Relaxed point defects in Y2O3 (Pnma)

Each is one defect in a periodic cell, named by the atoms that it adds and removes. Nearby atoms may have rearranged, and its site needn't be the most stable one. Unless it was free, the lattice is the bulk crystal's, which may come from another functional.

One interstitial Co atom (CoO72Y48, charge +3, atomic moments summing to 1.9 μB), loosely relaxed in r2SCAN:
121
Lattice="5.9752 -9.9441 0 5.9752 9.9441 0 0 0 12.9259" pbc="T T T"
Y 10.686 -0.838 0.273
Y 4.472 -7.412 0.626
Y 4.428 -4.147 0.644
Y 4.427 2.473 0.645
Y 4.469 5.739 0.627
Y 4.283 -0.832 0.7
O 6.807 -7.446 0.818
O 0.847 -0.839 0.834
O 6.807 5.778 0.821
O 6.804 -4.166 0.867
O 6.803 2.493 0.867
O 7.123 -0.835 1.084
O 9.123 -2.49 1.27
O 9.127 0.812 1.251
O 3.075 -2.527 1.39
O 3.069 0.857 1.385
O 3.16 4.138 1.424
O 9.135 4.132 1.422
Co 8.814 -0.835 1.919
Y 1.064 0.87 2.532
Y 7.046 7.398 2.539
Y 7.081 -5.826 2.559
O 10.697 -0.831 2.628
Y 7.08 4.147 2.557
Y 6.832 -2.621 2.725
Y 6.825 0.944 2.733
O 5.193 -7.468 2.829
O 5.113 -0.831 2.82
O 5.194 5.794 2.829
O 5.144 -4.119 2.854
O 5.14 2.445 2.855
O 8.189 -4.13 3.641
O 2.14 -0.831 3.612
O 8.112 -0.83 3.646
O 2.2 2.456 3.634
O 8.188 2.454 3.64
O 8.182 5.806 3.632
Y 4.075 -5.779 3.907
Y 3.966 -2.48 3.946
Y 3.958 0.812 3.95
Y 4.071 4.108 3.906
Y 10.059 -2.584 4.01
Y 10.055 0.915 4.01
O 6.105 -9.139 5.008
O 6.123 -5.805 5.044
O 6.131 -2.499 5.012
O 6.124 0.826 5.019
O 6.122 4.131 5.039
O 6.118 7.47 4.991
O 3.788 -0.836 5.635
O 3.803 -4.137 5.654
O 9.774 -0.84 5.656
O 3.799 2.467 5.653
O 9.788 2.493 5.669
O 3.817 5.78 5.666
Y 7.387 -7.466 5.819
Y 7.404 -4.165 5.839
Y 1.413 -0.83 5.811
Y 7.4 2.493 5.841
Y 7.388 5.789 5.813
Y 7.38 -0.836 5.879
Y 4.535 -5.801 7.128
Y 4.539 -2.494 7.135
Y 4.54 0.826 7.135
Y 10.493 0.83 7.144
Y 4.535 4.125 7.127
Y 4.51 7.439 7.145
O 8.13 -5.817 7.277
O 2.152 -2.482 7.265
O 8.132 -2.507 7.29
O 2.154 0.811 7.27
O 8.137 0.834 7.288
O 8.132 4.146 7.277
O 5.873 -0.835 7.783
O 5.82 -7.467 7.869
O 5.826 -4.146 7.872
O 5.832 2.474 7.868
O 5.822 5.794 7.859
O 5.784 9.105 7.906
Y 7.883 -4.152 9.031
Y 1.983 -0.835 9.001
Y 1.918 2.478 9.004
Y 7.885 2.481 9.037
Y 7.886 5.795 9
Y 7.88 -0.835 9.064
O 3.765 -5.791 9.301
O 3.783 -2.469 9.314
O 9.745 -2.503 9.294
O 3.784 0.797 9.315
O 9.747 0.828 9.295
O 3.766 4.12 9.3
O 6.762 -5.818 10.093
O 6.747 -2.493 10.115
O 0.834 0.803 10.057
O 6.746 0.822 10.111
O 6.763 4.148 10.094
O 6.808 7.469 10.056
Y 10.966 -0.838 10.159
Y 4.92 -7.448 10.334
Y 4.92 5.772 10.337
Y 4.906 -4.152 10.355
Y 4.922 -0.837 10.448
Y 4.908 2.48 10.353
O 8.865 -0.838 11.536
O 8.833 2.477 11.545
O 2.9 -4.155 11.563
O 8.839 -4.148 11.551
O 2.886 -0.838 11.6
O 2.897 2.485 11.555
O 11.217 0.894 12.041
O 5.237 7.375 12.042
O 5.175 -5.79 12.109
O 5.172 4.116 12.112
Y 1.608 -2.528 12.236
O 5.221 -2.41 12.227
O 5.22 0.744 12.222
Y 1.614 0.854 12.24
Y 7.545 -5.802 12.273
Y 7.563 -2.516 12.288
Y 7.562 0.842 12.285
Y 7.543 4.133 12.274

One interstitial Co atom (CoO72Y48, charge +1, atomic moments summing to 2 μB), loosely relaxed in r2SCAN:
121
Lattice="5.9752 -9.9441 0 5.9752 9.9441 0 0 0 12.9259" pbc="T T T"
Y 10.641 -0.843 0.42
Y 4.505 -7.409 0.607
Y 4.431 -4.146 0.654
Y 4.431 -0.832 0.686
Y 4.438 2.474 0.661
Y 4.435 5.78 0.658
O 6.833 -7.466 0.808
O 0.895 -0.847 0.783
O 6.823 5.798 0.825
O 6.807 -4.175 0.853
O 6.816 -0.882 0.886
O 6.793 2.5 0.872
O 9.218 0.88 1.031
O 3.145 -2.494 1.414
O 9.16 -2.48 1.437
O 3.124 0.82 1.39
O 3.156 4.128 1.418
O 9.14 4.131 1.413
Co 8.6 -0.605 1.868
Y 1.047 0.809 2.515
Y 7.059 7.435 2.545
Y 7.079 -5.858 2.561
Y 7.082 4.143 2.559
Y 6.941 -2.615 2.676
O 5.205 -7.478 2.834
O 11.128 -0.777 2.772
Y 6.799 0.897 2.84
O 5.216 5.786 2.84
O 5.175 -4.14 2.855
O 5.132 -0.814 2.882
O 5.139 2.46 2.872
O 8.183 -4.204 3.643
O 2.17 -0.824 3.635
O 2.183 2.427 3.64
O 8.188 5.806 3.628
O 8.129 -0.967 3.725
O 8.183 2.448 3.657
Y 4.076 -5.799 3.907
Y 4.011 -2.486 3.933
Y 10.05 -2.504 3.899
Y 3.922 0.819 3.935
Y 4.076 4.142 3.917
Y 10.077 0.858 4
O 6.095 -9.122 5.124
O 6.117 -5.814 5.069
O 6.106 -2.517 5.065
O 6.13 0.826 5.069
O 6.132 4.124 5.07
O 6.114 7.459 5.051
O 3.794 -0.829 5.648
O 3.823 5.794 5.646
O 3.803 -4.151 5.651
O 9.796 -0.821 5.669
O 3.802 2.477 5.653
O 9.794 2.491 5.673
Y 7.4 -7.462 5.832
Y 7.417 -4.166 5.825
Y 1.416 -0.842 5.83
Y 7.398 5.795 5.812
Y 7.405 -0.86 5.886
Y 7.429 2.49 5.874
Y 4.548 -5.797 7.124
Y 4.553 -2.496 7.119
Y 4.561 0.826 7.123
Y 10.526 0.828 7.145
Y 4.553 4.133 7.123
Y 4.539 7.442 7.109
O 8.15 -5.808 7.281
O 2.171 -2.488 7.274
O 8.153 -2.511 7.29
O 2.177 0.817 7.278
O 8.155 0.822 7.307
O 8.15 4.147 7.291
O 5.864 -0.839 7.826
O 5.848 5.792 7.84
O 5.836 -7.454 7.887
O 5.85 -4.146 7.856
O 5.852 2.481 7.859
O 5.816 9.101 7.906
Y 7.901 -4.148 9.024
Y 1.982 -0.838 9.019
Y 1.949 2.482 9.019
Y 7.901 5.793 9.007
Y 7.913 -0.834 9.077
Y 7.915 2.481 9.075
O 3.787 -5.789 9.295
O 3.794 -2.487 9.297
O 9.766 -2.513 9.289
O 3.804 0.815 9.3
O 9.772 0.822 9.301
O 3.784 4.133 9.302
O 0.851 0.815 10.046
O 6.786 -5.807 10.091
O 6.77 -2.501 10.108
O 6.763 0.819 10.102
O 6.761 4.153 10.095
O 6.803 7.456 10.068
Y 10.955 -0.843 10.231
Y 4.943 -7.456 10.323
Y 4.92 -4.147 10.363
Y 4.931 -0.837 10.397
Y 4.921 2.476 10.37
Y 4.924 5.781 10.367
O 8.844 -0.853 11.494
O 2.885 -0.845 11.51
O 2.881 2.496 11.52
O 8.809 2.498 11.466
O 2.885 -4.166 11.551
O 8.851 -4.14 11.572
O 11.246 0.854 12.026
O 5.187 -5.788 12.092
O 5.176 -2.48 12.137
O 5.175 0.809 12.141
O 5.172 4.128 12.123
O 5.224 7.399 12.065
Y 1.619 -2.509 12.241
Y 1.636 0.829 12.23
Y 7.557 -5.799 12.273
Y 7.545 -2.495 12.294
Y 7.565 0.837 12.31
Y 7.538 4.134 12.28

One interstitial Co atom (CoO72Y48, charge -1), loosely relaxed in r2SCAN:
121
Lattice="5.9752 -9.9441 0 5.9752 9.9441 0 0 0 12.9259" pbc="T T T"
Y 4.424 -4.162 0.604
Y 10.49 -0.851 0.588
Y 4.452 -0.836 0.634
Y 4.425 2.482 0.627
Y 10.368 2.46 0.637
Y 4.413 5.796 0.616
O 6.747 -0.876 0.707
O 6.794 -7.519 0.78
O 6.781 -4.195 0.753
O 0.875 -0.84 0.753
O 6.791 2.507 0.812
O 6.807 5.818 0.775
O 3.129 -2.492 1.304
O 9.08 -2.459 1.294
O 3.102 4.123 1.261
O 9.099 4.15 1.34
O 9.092 0.734 1.37
O 3.159 0.814 1.394
Y 7.017 -2.594 2.436
Y 7.04 -5.884 2.488
Y 1.105 0.799 2.534
Y 7.042 4.211 2.543
Y 7.128 7.478 2.474
Y 6.986 0.978 2.621
O 5.209 -7.4 2.809
O 5.187 -4.119 2.821
O 5.199 -0.854 2.832
O 11.288 -0.828 2.803
Co 8.7 -0.631 2.765
O 5.148 2.54 2.823
O 5.225 5.766 2.797
O 8.19 -4.451 3.58
O 2.251 -0.851 3.609
O 2.219 2.446 3.6
O 8.201 2.674 3.642
O 8.195 5.852 3.608
Y 4.055 -5.747 3.906
Y 4.091 -2.463 3.949
Y 4.056 0.831 3.882
Y 4.037 4.135 3.902
Y 10.239 -2.528 3.989
Y 10.172 0.938 4.036
O 8.188 -1.898 4.063
O 6.155 0.853 4.984
O 6.233 -9.088 5.056
O 6.076 -5.768 5.132
O 6.111 4.172 5.107
O 6.168 7.487 5.181
O 5.938 -2.49 5.288
O 3.809 2.503 5.643
O 3.852 5.835 5.649
O 3.766 -4.155 5.66
Y 7.455 -4.06 5.674
O 3.799 -0.756 5.653
O 9.877 -0.731 5.724
O 9.799 2.5 5.692
Y 7.425 -7.399 5.809
Y 1.484 -0.797 5.822
Y 7.438 -0.822 5.786
Y 7.424 2.508 5.799
Y 7.43 5.81 5.828
Y 4.567 -5.78 7.111
Y 4.558 -2.469 7.129
Y 4.536 0.854 7.123
Y 4.556 4.172 7.093
Y 4.556 7.496 7.14
O 8.142 -5.713 7.235
Y 10.525 0.854 7.184
O 2.181 -2.457 7.295
O 8.138 -2.464 7.272
O 2.166 0.864 7.294
O 8.124 0.852 7.289
O 8.138 4.158 7.292
O 5.864 -7.431 7.862
O 5.796 -0.796 7.92
O 5.829 2.502 7.851
O 5.826 5.817 7.898
O 5.76 -4.129 7.983
O 5.82 9.14 7.957
Y 7.874 -4.129 8.962
Y 1.929 -0.819 9.042
Y 7.883 -0.808 9.022
Y 1.923 2.502 9.019
Y 7.89 2.496 9.006
Y 7.9 5.802 9.035
O 3.759 -5.831 9.304
O 3.754 -2.481 9.321
O 9.741 -2.483 9.29
O 3.772 0.841 9.29
O 9.736 0.853 9.307
O 3.764 4.135 9.273
O 6.763 -5.793 10.077
O 6.761 -2.468 10.067
O 0.786 0.86 10.086
O 6.757 0.856 10.094
O 6.76 4.136 10.081
O 6.765 7.458 10.076
Y 4.919 -4.143 10.325
Y 4.911 -0.829 10.342
Y 10.883 -0.827 10.327
Y 4.912 2.486 10.347
Y 4.903 5.794 10.33
Y 4.906 -7.447 10.377
O 2.843 -4.167 11.484
O 8.837 -4.152 11.5
O 2.84 -0.823 11.462
O 8.808 -0.824 11.463
O 2.854 2.479 11.492
O 8.837 2.464 11.585
O 5.156 -5.845 12.1
O 5.139 -2.519 12.067
O 5.14 0.838 12.093
O 11.133 0.806 12.091
O 5.164 4.146 12.088
O 5.166 7.45 12.075
Y 7.55 -5.811 12.24
Y 1.588 -2.497 12.219
Y 7.539 -2.492 12.215
Y 1.571 0.825 12.239
Y 7.507 0.805 12.286
Y 7.535 4.134 12.264

One interstitial Co atom (CoO72Y48, atomic moments summing to 1 μB), loosely relaxed in r2SCAN:
121
Lattice="5.9752 -9.9441 0 5.9752 9.9441 0 0 0 12.9259" pbc="T T T"
Y 4.409 -4.156 0.601
Y 10.525 -0.843 0.557
Y 4.409 2.488 0.628
Y 10.388 2.48 0.624
Y 4.408 5.797 0.615
Y 4.456 -0.834 0.652
O 6.8 -7.514 0.788
O 6.777 -4.189 0.779
O 6.787 -0.851 0.76
O 0.877 -0.83 0.761
O 6.781 2.507 0.826
O 6.804 5.824 0.786
O 3.124 -2.486 1.315
O 9.079 -2.458 1.29
O 9.121 0.776 1.336
O 3.102 4.132 1.3
O 9.094 4.152 1.347
O 3.16 0.814 1.41
Y 7.04 -5.897 2.507
Y 6.964 -2.663 2.499
Co 8.696 -0.628 2.541
Y 1.114 0.797 2.527
Y 7.035 4.232 2.547
Y 7.115 7.483 2.481
Y 6.939 1.031 2.62
O 5.209 -7.4 2.817
O 5.168 -4.124 2.826
O 5.192 -0.864 2.837
O 11.269 -0.84 2.816
O 5.14 2.533 2.83
O 5.209 5.762 2.803
O 8.158 -4.376 3.599
O 2.246 -0.849 3.618
O 2.22 2.454 3.613
O 8.191 2.648 3.634
O 8.186 5.853 3.615
Y 4.044 -5.743 3.905
Y 4.062 -2.461 3.949
O 8.205 -1.673 3.95
Y 4.049 0.82 3.896
Y 4.03 4.13 3.904
Y 10.197 -2.562 3.99
Y 10.184 0.962 4.025
O 6.218 0.833 4.925
O 6.212 -9.095 5.037
O 6.077 -5.792 5.126
O 6.109 4.166 5.1
O 5.98 -2.511 5.237
O 6.14 7.481 5.17
O 3.822 2.474 5.644
O 3.771 -4.156 5.658
Y 7.431 -4.113 5.745
O 3.814 -0.766 5.653
O 9.85 -0.723 5.693
O 9.797 2.49 5.68
O 3.83 5.82 5.651
Y 7.42 -7.428 5.819
Y 1.47 -0.804 5.822
Y 7.424 -0.843 5.832
Y 7.422 2.5 5.804
Y 7.417 5.81 5.835
Y 4.563 -5.786 7.115
Y 4.562 -2.48 7.126
Y 4.53 0.841 7.146
Y 4.559 4.156 7.103
Y 4.556 7.488 7.139
Y 10.516 0.848 7.184
O 8.15 -5.755 7.252
O 2.181 -2.455 7.287
O 8.149 -2.479 7.278
O 2.166 0.847 7.292
O 8.123 0.847 7.293
O 8.14 4.148 7.287
O 5.858 -7.439 7.859
O 5.795 -4.137 7.941
O 5.823 -0.809 7.885
O 5.831 2.492 7.852
O 5.833 5.812 7.877
O 5.814 9.135 7.945
Y 7.893 -4.133 8.992
Y 1.935 -0.823 9.041
Y 7.89 -0.812 9.046
Y 1.921 2.5 9.023
Y 7.886 2.492 9.008
Y 7.908 5.801 9.029
O 3.762 -5.818 9.302
O 3.769 -2.485 9.313
O 9.747 -2.49 9.293
O 3.776 0.838 9.294
O 9.734 0.854 9.308
O 3.771 4.14 9.283
O 6.766 -5.793 10.081
O 6.763 -2.477 10.073
O 6.751 0.85 10.095
O 0.789 0.854 10.078
O 6.763 4.142 10.082
O 6.772 7.452 10.072
Y 4.927 -4.142 10.324
Y 10.892 -0.826 10.311
Y 4.913 5.794 10.34
Y 4.904 -7.444 10.369
Y 4.905 -0.833 10.357
Y 4.91 2.49 10.356
O 2.857 -4.162 11.505
O 8.837 -4.148 11.517
O 2.845 -0.823 11.462
O 8.806 -0.822 11.457
O 2.86 2.484 11.509
O 8.838 2.473 11.586
O 5.164 -5.832 12.096
O 5.156 -2.497 12.086
O 5.146 0.832 12.107
O 11.147 0.819 12.076
O 5.165 4.145 12.096
O 5.178 7.452 12.07
Y 1.596 -2.49 12.222
Y 7.549 -2.484 12.238
Y 1.576 0.827 12.227
Y 7.548 -5.807 12.251
Y 7.515 0.812 12.272
Y 7.535 4.14 12.267

One interstitial Co atom (CoO72Y48, charge +2, atomic moments summing to 2.9 μB), loosely relaxed in r2SCAN:
121
Lattice="5.9752 -9.9441 0 5.9752 9.9441 0 0 0 12.9259" pbc="T T T"
Y 10.683 -0.837 0.367
Y 4.464 -7.426 0.621
Y 4.414 -4.15 0.647
Y 4.415 2.48 0.646
Y 4.459 5.753 0.621
Y 4.404 -0.836 0.694
O 6.815 -7.463 0.817
O 0.894 -0.838 0.78
O 6.816 5.792 0.817
O 6.785 -4.163 0.876
O 6.783 2.489 0.877
O 6.863 -0.841 0.951
O 9.158 -2.488 1.236
O 9.159 0.815 1.223
O 3.115 -2.497 1.396
O 3.109 0.825 1.384
O 3.15 4.141 1.42
O 9.126 4.13 1.42
Co 8.65 -0.833 1.875
Y 1.055 0.824 2.521
Y 7.034 7.444 2.527
Y 7.075 -5.853 2.561
Y 7.074 4.174 2.559
Y 6.814 -2.644 2.748
O 11.055 -0.832 2.738
O 5.196 -7.476 2.832
Y 6.806 0.965 2.752
O 5.198 5.803 2.831
O 5.132 -4.128 2.863
O 5.109 -0.832 2.875
O 5.128 2.453 2.863
O 8.178 -4.142 3.637
O 2.145 -0.833 3.634
O 2.186 2.436 3.636
O 8.176 2.464 3.637
O 8.165 5.828 3.634
O 8.13 -0.828 3.666
Y 4.07 -5.8 3.912
Y 3.943 -2.478 3.941
Y 3.937 0.809 3.944
Y 4.071 4.13 3.909
Y 10.081 -2.537 3.98
Y 10.078 0.869 3.983
O 6.126 -5.804 5.043
O 6.128 -2.502 5.023
O 6.123 0.834 5.029
O 6.126 4.131 5.043
O 6.084 -9.128 5.098
O 6.093 7.457 5.08
O 3.798 -4.147 5.649
O 3.787 -0.837 5.649
O 9.772 -0.841 5.656
O 3.796 2.476 5.65
O 9.786 2.492 5.657
O 3.812 5.781 5.654
Y 7.388 -7.462 5.825
Y 7.411 -4.161 5.841
Y 1.406 -0.835 5.837
Y 7.411 2.49 5.845
Y 7.389 5.792 5.823
Y 7.389 -0.834 5.882
Y 4.536 -5.799 7.127
Y 4.539 -2.5 7.127
Y 4.544 0.826 7.124
Y 10.506 0.828 7.134
Y 4.537 4.127 7.125
Y 4.526 7.44 7.136
O 8.135 -5.813 7.281
O 2.16 -2.489 7.277
O 8.139 -2.504 7.291
O 2.163 0.819 7.278
O 8.142 0.833 7.293
O 8.136 4.141 7.282
O 5.865 -0.838 7.798
O 5.823 -7.459 7.869
O 5.836 -4.148 7.856
O 5.837 2.477 7.857
O 5.825 5.786 7.863
O 5.798 9.105 7.905
Y 7.888 -4.149 9.035
Y 1.976 -0.836 9.023
Y 1.92 2.485 9.014
Y 7.891 2.478 9.044
Y 7.894 5.789 9.009
Y 7.897 -0.835 9.07
O 3.769 -5.797 9.299
O 3.787 -2.484 9.301
O 9.75 -2.502 9.298
O 3.79 0.813 9.3
O 9.751 0.83 9.298
O 3.77 4.126 9.297
O 6.762 -5.808 10.095
O 6.755 -2.494 10.103
O 0.83 0.814 10.056
O 6.754 0.821 10.103
O 6.762 4.142 10.094
O 6.805 7.457 10.058
Y 10.952 -0.836 10.206
Y 4.927 -7.451 10.336
Y 4.922 5.778 10.34
Y 4.909 -4.148 10.363
Y 4.919 -0.837 10.41
Y 4.911 2.477 10.363
O 2.88 -0.836 11.521
O 8.842 -0.837 11.521
O 2.882 2.5 11.542
O 8.83 2.475 11.54
O 2.884 -4.173 11.55
O 8.835 -4.149 11.55
O 11.217 0.87 12.044
O 5.242 7.401 12.045
O 5.172 -5.796 12.108
O 5.173 4.124 12.109
Y 1.626 -2.512 12.229
O 5.182 -2.466 12.156
Y 1.626 0.84 12.229
O 5.181 0.794 12.156
Y 7.537 -5.799 12.277
Y 7.548 -2.508 12.293
Y 7.547 0.835 12.295
Y 7.535 4.124 12.277

One interstitial Co atom (CoO72Y48, charge +4, atomic moments summing to 2.9 μB), loosely relaxed in r2SCAN:
121
Lattice="5.9752 -9.9441 0 5.9752 9.9441 0 0 0 12.9259" pbc="T T T"
Y 10.669 -0.836 0.233
Y 4.476 -7.403 0.621
Y 4.424 -4.143 0.641
Y 4.423 2.471 0.641
Y 4.475 5.732 0.623
Y 4.25 -0.836 0.697
O 6.807 -7.449 0.815
O 6.807 5.777 0.815
O 6.813 -4.161 0.87
O 0.818 -0.837 0.851
O 6.813 2.488 0.871
O 7.189 -0.835 1.112
O 9.124 -2.467 1.299
O 9.127 0.794 1.283
O 3.061 -2.532 1.383
O 3.058 0.859 1.38
O 3.164 4.138 1.426
O 9.14 4.133 1.426
Co 8.815 -0.831 2.003
Y 1.083 0.875 2.529
Y 7.061 7.395 2.53
Y 7.085 -5.842 2.557
O 10.638 -0.831 2.614
Y 7.084 4.166 2.556
Y 6.819 -2.666 2.718
Y 6.813 0.992 2.723
O 5.201 -7.462 2.824
O 5.138 -4.118 2.849
O 5.147 -0.835 2.791
O 5.136 2.444 2.849
O 5.202 5.788 2.825
O 8.195 -4.136 3.639
O 2.152 -0.835 3.609
O 8.116 -0.839 3.646
O 2.211 2.454 3.635
O 8.195 2.46 3.639
O 8.189 5.814 3.634
Y 4.075 -5.764 3.907
Y 4.074 4.092 3.907
Y 10.076 -2.634 4.028
Y 3.971 -2.477 3.951
Y 3.965 0.806 3.952
Y 10.077 0.965 4.033
O 6.108 -9.144 5.002
O 6.129 -5.805 5.031
O 6.138 -2.498 4.996
O 6.138 0.825 4.997
O 6.13 4.133 5.03
O 6.112 7.473 4.994
O 3.798 -0.836 5.633
O 9.739 -0.836 5.601
O 3.81 -4.13 5.651
O 3.809 2.458 5.652
O 9.791 2.502 5.673
O 3.818 5.772 5.671
Y 7.389 -7.465 5.815
Y 7.402 -4.168 5.838
Y 1.416 -0.835 5.813
Y 7.401 2.497 5.84
Y 7.39 5.793 5.814
Y 7.352 -0.837 5.909
Y 4.532 -5.794 7.13
Y 4.534 -2.496 7.144
Y 4.534 0.823 7.144
Y 10.486 0.836 7.147
Y 4.533 4.121 7.13
Y 4.509 7.436 7.146
O 8.127 -5.824 7.273
O 2.151 -2.481 7.269
O 8.137 -2.507 7.287
O 2.153 0.809 7.27
O 8.138 0.835 7.287
O 8.127 4.153 7.274
O 5.877 -0.836 7.778
O 5.812 -7.469 7.868
O 5.829 -4.144 7.871
O 5.83 2.471 7.87
O 5.811 5.797 7.865
O 5.774 9.107 7.885
Y 7.878 -4.157 9.027
Y 1.993 -0.836 9.004
Y 1.913 2.477 9.004
Y 7.88 2.485 9.028
Y 7.885 5.795 9.002
Y 7.882 -0.836 9.065
O 3.76 -5.788 9.3
O 3.784 -2.466 9.319
O 9.741 -2.5 9.294
O 3.784 0.793 9.32
O 9.742 0.826 9.294
O 3.76 4.117 9.3
O 6.76 -5.819 10.094
O 6.748 -2.493 10.117
Y 10.973 -0.837 10.14
O 0.827 0.797 10.053
O 6.748 0.822 10.116
O 6.76 4.148 10.094
O 6.802 7.475 10.054
Y 4.916 -7.443 10.328
Y 4.915 5.77 10.33
Y 4.904 -4.156 10.352
Y 4.904 2.483 10.352
Y 4.922 -0.837 10.454
O 2.9 -4.152 11.559
O 8.84 -4.148 11.559
O 2.881 -0.837 11.609
O 8.861 -0.837 11.552
O 2.899 2.48 11.558
O 8.839 2.476 11.557
O 11.208 0.899 12.037
O 5.231 7.371 12.038
O 5.173 -5.787 12.114
O 5.173 4.114 12.115
Y 1.603 -2.529 12.232
O 5.235 -2.399 12.242
O 5.234 0.728 12.24
Y 1.605 0.857 12.232
Y 7.545 -5.806 12.272
Y 7.564 -2.525 12.274
Y 7.564 0.852 12.273
Y 7.544 4.135 12.272
